Relaxed point defects in Ca3Ga2In4As6 (C2/m)

Each is one defect in a periodic cell, named by the atoms that it adds and removes. Nearby atoms may have rearranged, and its site needn't be the most stable one. Unless it was free, the lattice is the bulk crystal's, which may come from another functional.

Ca in place of one As atom (As23Ca13Ga8In16, charge -2, atomic moments summing to 0.5 μB), loosely relaxed in r2SCAN:
60
Lattice="5.957 -6.1845 -8.6996 5.957 6.1845 -8.6996 8.329 -6.1845 8.6935" pbc="T T T"
In 10.905 -2.046 -14.496
In 10.822 -2.006 -11.735
In 14.337 -4.084 -11.647
As 8.281 -1.86 -10.709
As 8.278 1.861 -10.717
As 11.881 -4.225 -10.532
As 11.898 0.008 -10.294
Ca 9.598 -3.495 -8.85
Ca 13.188 -6.182 -8.607
Ca 16.69 -4.075 -8.615
Ca 13.147 -2.113 -8.578
Ca 9.468 0.001 -8.539
Ca 9.399 -6.189 -7.626
As 7.38 -4.219 -6.974
As 7.367 4.217 -6.977
As 17.779 -6.184 -6.798
As 14.336 -4.197 -6.766
As 6.999 0.006 -6.803
As 10.816 -1.893 -6.732
As 10.824 1.891 -6.743
In 11.524 -4.518 -6.089
In 11.496 -7.856 -6.026
In 4.958 -4.137 -5.803
Ga 15.462 -6.187 -5.697
In 8.346 -2.071 -5.709
In 15.515 -2.066 -5.68
In 8.359 2.071 -5.712
Ga 4.796 0.005 -5.586
Ga 11.937 0.001 -5.57
Ga 8.748 -6.224 -5.029
In 11.866 -4.172 -3.261
In 11.869 -8.222 -3.226
Ga 15.381 -6.186 -3.192
Ga 4.807 0.016 -3.054
In 4.861 -4.169 -3.044
Ga 11.939 -0.002 -3.039
In 8.366 -2.089 -2.947
In 15.503 -2.026 -2.941
Ga 8.211 -6.178 -2.645
As 13.022 -10.371 -1.885
As 13.192 -6.188 -1.937
As 13.021 -2.015 -1.906
As 5.906 -1.94 -1.829
As 2.629 -0.006 -1.761
As 9.681 0.001 -1.843
As 9.527 -8.185 -1.708
As 9.528 -4.182 -1.725
Ca 3.624 -2.695 -0.167
Ca 14.273 -8.268 -0.056
Ca 14.26 -4.113 -0.063
Ca 10.769 -6.186 0.016
Ca 14.224 0.006 -0.035
Ca 7.194 -4.061 0.112
Ca 10.736 -2.106 0.078
As 12.02 -8.12 1.925
As 8.235 -6.177 1.924
As 12.013 -4.237 1.923
As 8.371 -1.975 1.931
In 9.549 -4.107 3.023
In 9.546 -4.156 5.768

In in place of one As atom (As23Ca12Ga8In17, charge -2), relaxed in r2SCAN:
60
Lattice="5.957 -6.1845 -8.6996 5.957 6.1845 -8.6996 8.329 -6.1845 8.6935" pbc="T T T"
In 10.736 -2.059 -14.424
In 10.743 -2.048 -11.687
As 11.88 -4.242 -10.584
As 8.281 -1.923 -10.593
As 12.046 0.011 -10.572
As 8.241 1.953 -10.521
Ca 9.574 -4.059 -8.739
Ca 5.964 -2.096 -8.656
Ca 13.113 -2.091 -8.714
Ca 9.526 0.001 -8.695
Ca 5.944 2.118 -8.664
Ca 16.699 -4.065 -8.617
In 7.231 -4.249 -6.884
As 10.831 -1.923 -6.854
As 7.005 0.052 -6.857
As 10.599 -6.221 -6.848
As 17.67 -6.232 -6.821
As 14.326 -4.238 -6.832
As 10.766 1.951 -6.838
As 7.216 4.194 -6.849
In 4.752 -4.132 -5.776
In 8.341 -2.039 -5.771
In 11.904 -8.248 -5.728
In 11.869 -4.139 -5.732
In 15.439 -2.042 -5.726
In 8.316 2.058 -5.714
Ga 8.331 -6.201 -5.622
Ga 15.467 -6.201 -5.635
Ga 4.79 -0.021 -5.64
Ga 11.911 0 -5.644
Ga 8.359 -6.259 -3.085
Ga 15.469 -6.161 -3.087
Ga 4.783 -0.023 -3.094
Ga 11.874 0.017 -3.086
In 11.907 -8.249 -2.985
In 4.715 -4.119 -3.041
In 11.897 -4.143 -2.991
In 15.486 -2.063 -2.988
In 8.397 -1.983 -3.033
In 8.388 2.052 -2.967
As 13.025 -10.429 -1.884
As 13.236 -6.188 -1.863
As 9.452 -4.228 -1.888
As 5.92 -1.965 -1.891
As 13.017 -1.954 -1.897
As 2.556 -0.016 -1.886
As 9.508 -8.18 -1.783
As 9.697 0.04 -1.774
Ca 10.702 -6.163 -0.003
Ca 7.131 -4.08 -0.032
Ca 3.581 -2.103 -0.006
Ca 10.703 -2.12 0
Ca 7.136 -0.019 0.013
Ca 14.242 -0.032 -0.016
As 11.903 -8.106 1.869
As 8.185 -6.15 1.863
As 11.958 -4.239 1.88
As 8.39 -1.977 1.876
In 9.528 -4.131 3.011
In 9.529 -4.129 5.754

In in place of one As atom (As23Ca12Ga8In17, charge -4), relaxed in r2SCAN:
60
Lattice="5.957 -6.1845 -8.6996 5.957 6.1845 -8.6996 8.329 -6.1845 8.6935" pbc="T T T"
In 10.645 -2.008 -14.406
In 10.66 -2.08 -11.664
As 11.869 -4.254 -10.598
As 12.013 -0.007 -10.634
As 8.335 -2.005 -10.363
As 8.32 2.134 -10.197
Ca 13.097 -2.042 -8.775
Ca 9.584 -4.095 -8.642
Ca 16.691 -4.069 -8.647
Ca 5.961 -2.092 -8.627
Ca 9.513 0.021 -8.632
Ca 5.943 2.132 -8.603
As 14.287 -4.148 -7.044
As 17.555 -6.253 -6.864
As 10.658 -6.19 -6.772
In 7.175 -4.265 -6.837
As 10.84 -1.899 -6.813
As 6.994 0.049 -6.813
As 10.777 1.954 -6.794
As 7.173 4.22 -6.771
In 4.668 -4.215 -5.75
In 8.341 -2.059 -5.77
In 12.012 -8.251 -5.744
In 11.971 -4.095 -5.729
In 15.418 -2.109 -5.726
In 8.312 2.067 -5.702
Ga 15.171 -6.274 -5.643
Ga 8.335 -6.187 -5.595
Ga 4.759 -0.031 -5.633
Ga 11.934 0.016 -5.615
Ga 8.385 -6.268 -3.092
Ga 4.76 -0.024 -3.102
Ga 11.917 0.025 -3.074
In 12.005 -8.178 -2.985
Ga 15.71 -6.069 -3.028
In 11.976 -4.187 -2.986
In 4.604 -4.104 -3
In 15.531 -2.107 -2.952
In 8.387 -2.001 -3.036
In 8.386 2.059 -2.963
In 15.519 -10.247 -2.924
As 13.042 -10.406 -1.87
As 9.488 -4.252 -1.933
As 5.905 -1.956 -1.907
As 13.043 -1.959 -1.89
As 2.541 0.003 -1.896
As 9.55 -8.174 -1.816
As 13.291 -6.168 -1.767
As 9.712 0.033 -1.815
Ca 7.096 -4.163 -0.135
Ca 10.731 -6.172 -0.002
Ca 10.697 -2.144 -0.041
Ca 7.166 -0.029 -0.041
Ca 14.182 -0.039 0.016
Ca 3.606 -1.995 0.124
As 8.326 -2.157 1.578
As 11.898 -8.135 1.879
As 8.202 -6.166 1.898
As 11.936 -4.239 1.898
In 9.491 -4.088 2.998

In in place of one As atom (As23Ca12Ga8In17, charge +1, atomic moments summing to 0.5 μB), relaxed in r2SCAN:
60
Lattice="5.957 -6.1845 -8.6996 5.957 6.1845 -8.6996 8.329 -6.1845 8.6935" pbc="T T T"
In 10.713 -2.079 -14.412
In 10.736 -2.072 -11.668
As 8.27 -1.949 -10.586
As 8.272 1.942 -10.585
As 11.837 -4.256 -10.516
As 12.02 -0.01 -10.51
Ca 5.947 -6.175 -8.684
Ca 16.694 -4.064 -8.705
Ca 9.452 -3.974 -8.712
Ca 13.098 -2.118 -8.689
Ca 9.519 -0.004 -8.698
Ca 5.951 2.098 -8.692
As 17.737 -6.186 -6.833
As 7.111 -4.176 -6.845
As 14.418 -4.202 -6.804
As 10.774 -1.935 -6.815
As 7.017 0.011 -6.831
As 10.775 1.922 -6.803
As 7.166 4.23 -6.84
In 10.546 -6.196 -6.727
In 4.715 -4.096 -5.709
In 12.01 -4.025 -5.718
In 8.316 -2.053 -5.713
In 15.503 -2.013 -5.696
In 8.317 2.085 -5.706
Ga 15.516 -6.195 -5.642
Ga 8.206 -6.104 -5.635
Ga 4.792 0.001 -5.616
Ga 11.922 0.009 -5.603
Ga 8.266 -6.178 -3.063
Ga 15.459 -6.19 -3.084
In 11.896 -8.236 -3.017
In 4.782 -4.138 -2.971
In 11.894 -4.14 -2.972
In 8.329 -2.06 -2.974
In 15.502 -2.032 -2.959
Ga 4.767 -0.005 -3.047
Ga 11.902 0.002 -3.05
In 8.316 2.056 -2.963
As 13.034 -10.406 -1.882
As 9.459 -8.123 -1.904
As 13.225 -6.185 -1.891
As 9.456 -4.238 -1.88
As 13.045 -1.955 -1.891
As 9.663 -0.001 -1.86
As 5.892 -1.951 -1.843
As 2.562 -0.009 -1.784
Ca 14.26 -8.274 -0.005
Ca 10.697 -6.187 -0.003
Ca 7.144 -4.092 0.012
Ca 3.526 -2.231 -0.042
Ca 10.75 -2.128 -0.012
Ca 7.246 -0.026 0.01
As 11.957 -8.105 1.874
As 8.182 -6.188 1.881
As 11.981 -4.259 1.875
As 8.504 -2.01 1.874
In 6.092 -2.134 2.925
In 9.57 -4.182 3.006
In 9.54 -4.163 5.745

In in place of one As atom (As23Ca12Ga8In17, charge -1, atomic moments summing to 0.5 μB), relaxed in r2SCAN:
60
Lattice="5.957 -6.1845 -8.6996 5.957 6.1845 -8.6996 8.329 -6.1845 8.6935" pbc="T T T"
In 10.728 -2.053 -14.429
In 10.733 -2.049 -11.689
As 11.87 -4.235 -10.58
As 8.281 -1.944 -10.571
As 12.053 0.007 -10.584
As 8.268 1.954 -10.555
Ca 9.595 -4.057 -8.705
Ca 16.682 -4.073 -8.659
Ca 5.947 -2.076 -8.654
Ca 13.121 -2.09 -8.718
Ca 9.524 0.006 -8.7
Ca 5.956 2.118 -8.688
As 10.631 -6.23 -6.854
As 6.993 0.066 -6.85
As 7.214 4.182 -6.855
As 17.638 -6.236 -6.836
In 7.227 -4.241 -6.767
As 14.337 -4.241 -6.823
As 10.86 -1.896 -6.833
As 10.767 1.945 -6.83
In 4.687 -4.141 -5.803
In 8.383 -1.977 -5.809
In 11.915 -8.264 -5.723
In 11.883 -4.134 -5.733
In 15.434 -2.038 -5.717
In 8.321 2.06 -5.708
Ga 8.374 -6.249 -5.647
Ga 15.452 -6.213 -5.622
Ga 4.767 -0.012 -5.639
Ga 11.941 0.028 -5.624
Ga 8.356 -6.245 -3.093
Ga 15.466 -6.178 -3.067
In 4.742 -4.132 -3.051
In 8.366 -2.027 -3.053
Ga 4.761 -0.012 -3.077
Ga 11.898 0.023 -3.065
In 11.917 -8.255 -2.98
In 11.899 -4.139 -2.99
In 15.483 -2.051 -2.979
In 8.376 2.055 -2.969
As 13.229 -6.187 -1.861
As 9.448 -4.231 -1.901
As 5.91 -1.968 -1.907
As 13.022 -1.954 -1.883
As 13.046 -10.42 -1.85
As 9.5 -8.164 -1.811
As 2.534 0.002 -1.848
As 9.679 0.004 -1.83
Ca 10.698 -6.163 -0.005
Ca 7.126 -4.079 -0.025
Ca 3.582 -2.113 -0.003
Ca 10.694 -2.13 -0.008
Ca 7.145 -0.019 0.001
Ca 14.233 -0.043 0.008
As 11.887 -8.102 1.863
As 8.191 -6.151 1.857
As 11.964 -4.234 1.867
As 8.389 -1.978 1.872
In 9.535 -4.129 2.997
In 9.529 -4.129 5.737

Ga in place of one Ca atom (As24Ca11Ga9In16, charge -1), relaxed in r2SCAN:
60
Lattice="5.957 -6.1845 -8.6996 5.957 6.1845 -8.6996 8.329 -6.1845 8.6935" pbc="T T T"
In 10.711 -2.056 -14.416
In 10.685 -2.041 -11.676
As 11.841 -4.227 -10.572
As 12.049 0.001 -10.565
As 8.282 1.954 -10.558
As 8.253 -1.95 -10.525
Ca 13.097 -6.179 -8.7
Ca 9.5 -4.075 -8.701
Ca 16.688 -4.071 -8.694
Ca 13.092 -2.11 -8.7
Ca 9.521 -0.009 -8.693
Ca 5.953 2.123 -8.693
As 6.98 -0.039 -6.886
As 10.574 -6.187 -6.835
As 17.703 -6.183 -6.832
As 7.208 -4.251 -6.837
As 14.346 -4.232 -6.822
As 10.77 -1.974 -6.83
As 10.767 1.949 -6.832
As 7.202 4.237 -6.833
In 11.885 -8.243 -5.705
In 4.771 -4.117 -5.742
In 11.902 -4.143 -5.697
In 8.3 -2.075 -5.739
In 15.504 -2.049 -5.725
In 8.298 2.036 -5.739
Ga 8.33 -6.172 -5.619
Ga 15.475 -6.186 -5.605
Ga 4.767 -0.014 -5.644
Ga 11.895 -0.02 -5.629
Ga 8.331 -6.193 -3.07
Ga 4.755 0.006 -3.086
Ga 11.903 0.02 -3.08
In 11.927 -8.249 -2.96
Ga 15.469 -6.192 -3.047
In 4.767 -4.125 -2.998
In 15.479 -2.053 -2.985
In 8.342 -2.047 -2.998
In 8.332 2.063 -2.992
In 11.936 -4.145 -2.95
As 13.025 -10.43 -1.864
As 9.462 -8.142 -1.857
As 9.461 -4.225 -1.869
As 5.89 -1.946 -1.87
As 13.033 -1.939 -1.867
As 2.526 0 -1.863
As 9.658 0.003 -1.866
As 13.253 -6.225 -1.802
Ca 14.278 -12.342 0
Ga 14.276 -8.159 -0.009
Ca 10.705 -6.186 0.004
Ca 7.135 -4.082 0.002
Ca 3.572 -2.101 0.008
Ca 10.704 -2.099 -0.01
As 11.984 -8.134 1.832
As 8.178 -6.187 1.865
As 11.953 -4.233 1.862
As 8.386 -1.951 1.877
In 9.509 -4.132 3.002
In 9.509 -4.112 5.745

As in place of one Ca atom (As25Ca11Ga8In16, charge -1), relaxed in r2SCAN:
60
Lattice="5.957 -6.1845 -8.6996 5.957 6.1845 -8.6996 8.329 -6.1845 8.6935" pbc="T T T"
In 10.673 -2.054 -14.401
In 10.725 -2.015 -11.657
As 8.12 -1.793 -10.877
As 11.799 -4.229 -10.575
As 12.052 0.033 -10.568
As 8.242 1.977 -10.559
Ca 13.064 -6.172 -8.688
Ca 16.703 -4.064 -8.689
Ca 13.088 -2.087 -8.721
Ca 9.555 -0.049 -8.722
Ca 9.444 -4.034 -8.594
As 7.147 -2 -8.619
As 14.314 -4.172 -6.908
As 7.003 -0.123 -6.873
As 10.552 -6.198 -6.806
As 17.689 -6.184 -6.831
As 10.782 -1.969 -6.833
As 10.783 1.951 -6.835
As 7.178 4.196 -6.801
As 7.228 -4.415 -6.67
In 8.351 2.022 -5.758
In 11.892 -8.229 -5.679
Ga 15.416 -6.106 -5.707
In 4.752 -4.102 -5.747
In 11.903 -4.125 -5.701
In 8.353 -2.169 -5.684
In 15.526 -2.041 -5.732
Ga 4.718 -0.05 -5.701
Ga 11.911 -0.033 -5.637
Ga 8.346 -6.296 -5.514
Ga 15.303 -5.99 -3.199
Ga 4.748 0.016 -3.123
Ga 11.88 -0.005 -3.107
Ga 8.37 -6.226 -3.013
In 11.931 -4.156 -2.968
In 4.723 -4.102 -3.011
In 8.322 -2.067 -2.955
In 15.457 -2.009 -2.99
In 8.296 2.028 -2.993
In 11.965 -8.247 -2.933
As 12.981 -10.488 -1.91
As 9.474 -8.193 -1.86
As 5.854 -1.928 -1.873
As 13.02 -1.939 -1.863
As 9.644 -0.002 -1.869
As 2.529 0.053 -1.872
As 13.219 -6.172 -1.809
As 9.459 -4.239 -1.844
Ca 14.265 -12.32 0.001
Ca 10.733 -6.206 -0.016
Ca 7.133 -4.07 0.004
Ca 14.257 -4.081 -0.009
Ca 3.545 -2.094 0.013
Ca 10.699 -2.1 -0.018
As 11.965 -8.151 1.795
As 8.181 -6.188 1.85
As 11.935 -4.221 1.86
As 8.369 -1.931 1.854
In 9.491 -4.12 2.965
In 9.426 -4.146 5.699

As in place of one Ca atom (As25Ca11Ga8In16, charge -3), loosely relaxed in r2SCAN:
60
Lattice="5.957 -6.1845 -8.6996 5.957 6.1845 -8.6996 8.329 -6.1845 8.6935" pbc="T T T"
In 10.711 -2 -14.459
In 10.685 -2.021 -11.707
In 14.324 -4.098 -11.621
As 11.875 -4.173 -10.569
As 8.289 1.929 -10.6
As 8.231 -1.948 -10.546
As 12.058 0.014 -10.542
Ca 13.091 -6.159 -8.69
Ca 9.486 -4.082 -8.733
Ca 5.961 -2.188 -8.675
Ca 13.119 -2.086 -8.691
Ca 9.542 0.012 -8.736
Ca 16.712 -4.085 -8.644
Ca 6.03 1.974 -8.587
As 10.72 2.066 -6.976
As 10.554 -6.189 -6.879
As 10.762 -1.931 -6.853
As 7.225 -4.303 -6.845
As 14.338 -4.192 -6.806
As 7.122 -0.064 -6.829
As 17.592 -6.154 -6.718
As 7.264 4.239 -6.595
In 11.871 -4.129 -5.778
In 11.933 -8.207 -5.75
In 4.799 -4.181 -5.742
In 8.33 -2.177 -5.68
Ga 4.868 -0.008 -5.673
Ga 11.822 0.131 -5.747
In 8.374 2.033 -5.654
Ga 15.422 -6.17 -5.563
In 15.503 -2.036 -5.596
Ga 8.379 -6.166 -5.547
Ga 4.869 0.062 -3.168
Ga 11.736 0.206 -3.234
In 11.8 -4.258 -3.052
In 11.965 -8.304 -2.985
Ga 15.401 -6.177 -3.041
Ga 8.366 -6.139 -3.014
In 4.79 -4.097 -2.996
In 8.35 -2.022 -2.933
In 15.487 -1.967 -2.816
As 12.819 -1.879 -2.568
As 2.711 0.094 -2.023
As 5.875 -1.906 -1.852
As 13.014 -10.47 -1.828
As 9.511 -8.106 -1.847
As 13.191 -6.185 -1.806
As 9.462 -4.202 -1.775
As 9.645 0.033 -1.785
As 14.054 -1.45 -0.377
Ca 3.292 -1.985 -0.058
Ca 11.125 -2.011 -0.099
Ca 7.144 -4.028 0.023
Ca 10.718 -6.166 0.062
As 8.439 -1.924 1.816
As 12 -8.144 1.876
As 8.18 -6.169 1.881
As 11.97 -4.24 1.914
In 9.504 -4.097 3.003
In 9.48 -4.158 5.749

As in place of one Ca atom (As25Ca11Ga8In16, charge -5), loosely relaxed in r2SCAN:
60
Lattice="5.957 -6.1845 -8.6996 5.957 6.1845 -8.6996 8.329 -6.1845 8.6935" pbc="T T T"
In 10.876 -1.994 -14.279
In 10.432 -1.969 -11.504
As 11.955 -4.173 -10.609
As 12.165 0.024 -10.567
As 8.305 1.962 -10.585
As 7.572 -2.073 -10.085
Ca 9.465 -0.079 -8.858
Ca 9.494 -4.028 -8.833
Ca 13.137 -2.093 -8.758
Ca 5.961 -5.922 -8.686
Ca 16.951 -3.909 -8.671
Ca 6.009 2.106 -8.651
As 6.66 -0.509 -7.279
As 10.72 -1.964 -7.03
As 10.62 -6.173 -6.906
As 14.378 -4.225 -6.856
As 10.757 1.963 -6.922
As 7.273 4.315 -6.916
As 17.751 -6.139 -6.793
As 7.348 -4.382 -6.658
In 8.121 1.83 -5.924
In 11.874 -4.066 -5.819
In 8.271 -2.057 -5.799
Ga 11.841 -0.045 -5.782
In 11.872 -8.257 -5.726
In 4.838 -4.061 -5.749
Ga 15.506 -6.17 -5.576
In 15.28 -2.049 -5.582
Ga 4.792 -0.025 -5.649
Ga 8.448 -6.249 -5.527
Ga 11.824 -0.117 -3.245
In 11.948 -3.966 -3.08
Ga 4.876 0.085 -3.106
In 8.455 2.138 -3.129
In 11.984 -8.22 -2.951
Ga 15.42 -6.264 -2.985
Ga 8.475 -6.205 -2.993
In 4.84 -4.138 -2.999
In 8.415 -2.017 -3.023
In 15.41 -2.031 -2.882
As 12.928 -10.609 -2.181
As 13.138 -5.999 -1.983
As 5.935 -1.924 -1.898
As 2.588 0.012 -1.937
As 9.701 0.022 -1.863
As 9.55 -4.176 -1.838
As 13.011 -1.874 -1.763
As 9.577 -8.127 -1.736
Ca 7.201 0.048 -0.073
As 13.87 -8.533 -0.023
Ca 10.952 -6.231 0.043
Ca 7.172 -4.062 -0.031
Ca 3.602 -2.102 -0.028
Ca 10.755 -2.043 0.06
As 8.196 -6.161 1.839
As 12.036 -4.175 1.891
As 8.408 -1.919 1.86
As 11.737 -8.112 2.186
In 9.57 -4.102 2.964
In 9.485 -4.123 5.702

As in place of one Ca atom (As25Ca11Ga8In16, charge -2, atomic moments summing to 0.5 μB), loosely relaxed in r2SCAN:
60
Lattice="5.957 -6.1845 -8.6996 5.957 6.1845 -8.6996 8.329 -6.1845 8.6935" pbc="T T T"
In 10.71 -2.038 -14.434
In 10.791 -2.037 -11.696
As 8.183 -1.862 -11.046
As 12.043 0.027 -10.55
As 8.236 1.968 -10.559
As 11.81 -4.231 -10.545
As 7.214 -2.077 -8.827
Ca 13.068 -6.175 -8.686
Ca 5.964 -6.083 -8.686
Ca 16.721 -4.045 -8.671
Ca 13.068 -2.1 -8.724
Ca 9.458 -0.105 -8.734
Ca 5.946 2.098 -8.672
Ca 9.426 -4.041 -8.609
As 14.31 -4.173 -6.912
As 10.55 -6.199 -6.801
As 17.691 -6.171 -6.828
As 10.77 -1.974 -6.837
As 6.975 -0.047 -6.836
As 10.733 1.93 -6.837
As 7.204 4.222 -6.828
As 7.247 -4.406 -6.619
In 11.859 -8.259 -5.688
Ga 15.407 -6.108 -5.716
In 4.763 -4.092 -5.73
In 11.893 -4.123 -5.693
In 8.309 -2.113 -5.736
In 15.526 -2.041 -5.735
In 8.277 2.016 -5.708
Ga 4.751 -0.012 -5.647
Ga 11.885 -0.035 -5.645
Ga 8.349 -6.284 -5.484
Ga 15.326 -6.014 -3.208
Ga 4.722 0.02 -3.086
Ga 11.868 -0.005 -3.108
Ga 8.379 -6.229 -2.976
In 4.724 -4.108 -2.991
In 8.329 -2.048 -2.986
In 15.446 -2.021 -2.985
In 8.334 2.077 -2.958
In 11.962 -8.237 -2.93
In 11.949 -4.165 -2.95
As 12.972 -10.491 -1.929
As 5.864 -1.933 -1.863
As 9.645 0.007 -1.85
As 9.5 -8.164 -1.781
As 13.25 -6.19 -1.796
As 9.463 -4.221 -1.833
As 13.019 -1.929 -1.849
As 2.497 0.043 -1.849
Ca 10.75 -6.186 0.004
Ca 7.111 -4.078 0.007
Ca 3.548 -2.101 0.008
Ca 10.698 -2.091 -0.006
As 11.985 -8.127 1.829
As 8.16 -6.208 1.829
As 11.941 -4.211 1.865
As 8.353 -1.943 1.852
In 9.476 -4.146 2.934
In 9.415 -4.183 5.661

As in place of one In atom (As25Ca12Ga8In15, charge -2), relaxed in r2SCAN:
60
Lattice="5.957 -6.1845 -8.6996 5.957 6.1845 -8.6996 8.329 -6.1845 8.6935" pbc="T T T"
In 10.746 -2.06 -14.43
In 10.768 -2.047 -11.702
As 8.281 -1.929 -10.695
As 8.278 1.951 -10.57
As 11.845 -4.225 -10.539
As 12.039 0.004 -10.532
Ca 16.69 -4.076 -8.665
Ca 9.463 -4.017 -8.721
Ca 6.081 -2.087 -8.676
Ca 13.115 -2.106 -8.73
Ca 9.456 -0.072 -8.691
As 6.954 0.184 -6.854
As 10.536 -6.169 -6.822
As 17.718 -6.198 -6.829
As 7.191 -4.474 -6.833
As 14.326 -4.218 -6.826
As 10.874 -1.936 -6.828
As 10.759 1.923 -6.812
As 7.239 4.245 -6.805
As 8.296 -2.097 -6.576
In 11.858 -8.24 -5.735
Ga 15.476 -6.17 -5.652
In 4.805 -4.154 -5.687
In 11.868 -4.138 -5.676
In 15.494 -2.054 -5.731
In 8.316 2.08 -5.663
Ga 4.796 0.021 -5.577
Ga 8.339 -6.226 -5.509
Ga 11.887 -0.001 -5.54
In 8.373 -2.088 -3.449
Ga 15.468 -6.155 -3.122
In 11.914 -8.233 -2.989
Ga 8.375 -6.17 -2.964
In 15.483 -2.05 -2.992
Ga 4.779 -0.039 -3.022
Ga 11.834 0.04 -2.994
In 11.847 -4.167 -2.934
In 4.797 -4.08 -2.949
In 8.376 2.03 -2.924
As 13.262 -6.2 -1.863
As 13.015 -1.964 -1.888
As 2.512 0.011 -1.857
As 13.055 -10.383 -1.842
As 9.5 -8.152 -1.805
As 5.918 -1.952 -1.806
As 9.647 0.009 -1.768
As 9.472 -4.254 -1.743
Ca 14.253 -0.043 -0.06
Ca 10.745 -6.21 0.04
Ca 7.128 -4.065 0.004
Ca 14.252 -4.031 -0.039
Ca 3.566 -2.104 0.001
Ca 10.664 -2.114 -0.02
Ca 7.157 -0.012 -0.016
As 12.023 -8.137 1.901
As 8.154 -6.197 1.892
As 11.95 -4.221 1.882
As 8.369 -1.942 1.889
In 9.503 -4.125 2.961
In 9.517 -4.135 5.689

As in place of one In atom (As25Ca12Ga8In15, charge -4), loosely relaxed in r2SCAN:
60
Lattice="5.957 -6.1845 -8.6996 5.957 6.1845 -8.6996 8.329 -6.1845 8.6935" pbc="T T T"
In 10.74 -2.096 -11.711
As 8.291 -1.963 -10.597
As 12.116 -0.032 -10.616
As 8.264 1.94 -10.567
As 11.819 -4.255 -10.53
Ca 9.732 -0.028 -8.831
Ca 16.689 -4.156 -8.737
Ca 13.157 -2.139 -8.708
Ca 6 -6.182 -8.534
Ca 9.497 -3.947 -8.484
Ca 6.233 -1.932 -8.316
As 10.848 1.94 -6.865
As 17.738 -6.267 -6.83
As 10.578 -6.188 -6.829
As 14.391 -4.311 -6.83
As 10.961 -2.03 -6.825
As 6.354 0.505 -6.793
As 7.279 4.134 -6.774
As 7.216 -4.24 -6.686
As 8.384 -0.949 -6.534
In 4.821 4.03 -5.75
In 11.871 -8.246 -5.719
Ga 8.285 -6.208 -5.651
In 4.782 -4.203 -5.706
In 11.953 -4.167 -5.689
In 15.443 -2.105 -5.712
In 8.41 1.759 -5.716
Ga 15.526 -6.223 -5.628
Ga 11.914 -0.062 -5.625
Ga 4.465 -0.005 -5.427
In 8.339 -2.232 -3.812
Ga 8.432 -6.197 -3.093
Ga 15.478 -6.208 -3.084
Ga 11.839 0.046 -3.056
In 11.952 -8.286 -2.971
In 4.783 -4.109 -2.975
In 15.48 -2.01 -2.962
In 8.353 1.968 -2.974
In 11.91 -4.193 -2.942
Ga 4.655 -0.063 -2.912
As 9.498 -8.201 -1.868
As 5.92 -1.98 -1.864
As 13.004 -1.918 -1.889
As 9.623 -0.086 -1.868
As 13.062 -10.429 -1.822
As 13.288 -6.256 -1.834
As 9.517 -4.315 -1.801
As 2.446 0.029 -1.705
Ca 14.189 -3.929 -0.167
Ca 7.193 -4.078 -0.058
Ca 10.636 -2.138 -0.055
Ca 7.157 -0.041 -0.071
Ca 10.753 -6.255 0.024
Ca 3.595 -2.131 0.031
As 11.929 -8.203 1.928
As 8.206 -6.195 1.878
As 11.822 -4.219 1.863
As 8.348 -1.928 1.876
In 9.447 -4.094 2.985
In 9.51 -4.141 5.731

As in place of one In atom (As25Ca12Ga8In15, charge -6), loosely relaxed in r2SCAN:
60
Lattice="5.957 -6.1845 -8.6996 5.957 6.1845 -8.6996 8.329 -6.1845 8.6935" pbc="T T T"
In 10.72 -1.949 -14.463
In 10.68 -2.078 -11.709
As 11.893 -4.235 -10.613
As 12.057 -0.026 -10.643
As 8.349 -1.995 -10.382
As 8.327 2.038 -10.171
Ca 9.536 -4.213 -8.791
Ca 16.752 -4.001 -8.687
Ca 13.121 -2.06 -8.747
Ca 5.996 2.082 -8.48
Ca 9.391 -0.139 -8.356
Ca 6.181 -2.181 -8.329
As 14.377 -4.194 -7.049
As 17.509 -6.247 -6.881
As 6.639 -4.662 -6.904
As 10.691 -6.172 -6.847
As 10.792 1.919 -6.784
As 11.01 -1.894 -6.715
As 7.25 4.377 -6.737
As 7.031 -0.006 -6.606
As 8.673 -3.134 -6.346
In 11.969 -8.262 -5.773
Ga 15.175 -6.33 -5.659
In 12.048 -4.121 -5.74
In 15.432 -2.115 -5.734
In 8.279 2.138 -5.746
Ga 8.504 -5.684 -5.583
In 4.43 -4.233 -5.604
Ga 4.777 0.054 -5.595
Ga 11.978 0.038 -5.536
In 8.285 -1.726 -3.797
Ga 8.411 -6.043 -3.077
Ga 4.754 -0.053 -3.061
In 15.508 -10.204 -2.969
In 12.024 -8.147 -2.995
Ga 15.617 -6.091 -2.999
In 11.941 -4.293 -2.983
In 15.503 -2.21 -2.951
Ga 11.908 0.088 -3.012
In 8.444 2.094 -3.004
In 4.651 -4.11 -2.858
As 13.005 -2.039 -1.952
As 9.523 -8.047 -1.906
As 9.492 -4.115 -1.923
As 5.898 -1.965 -1.879
As 2.463 -0.023 -1.937
As 13.089 -10.338 -1.842
As 9.741 0.138 -1.773
As 13.305 -6.227 -1.651
Ca 7.098 -4.145 -0.182
Ca 14.172 -0.147 -0.221
Ca 10.655 -2.095 -0.115
Ca 7.214 -0.03 -0.119
Ca 10.73 -6.119 -0.024
Ca 3.601 -2.041 0.107
As 8.286 -2.175 1.556
As 11.935 -8.088 1.922
As 8.236 -6.148 1.92
As 11.948 -4.18 1.895
In 9.517 -4.055 2.96
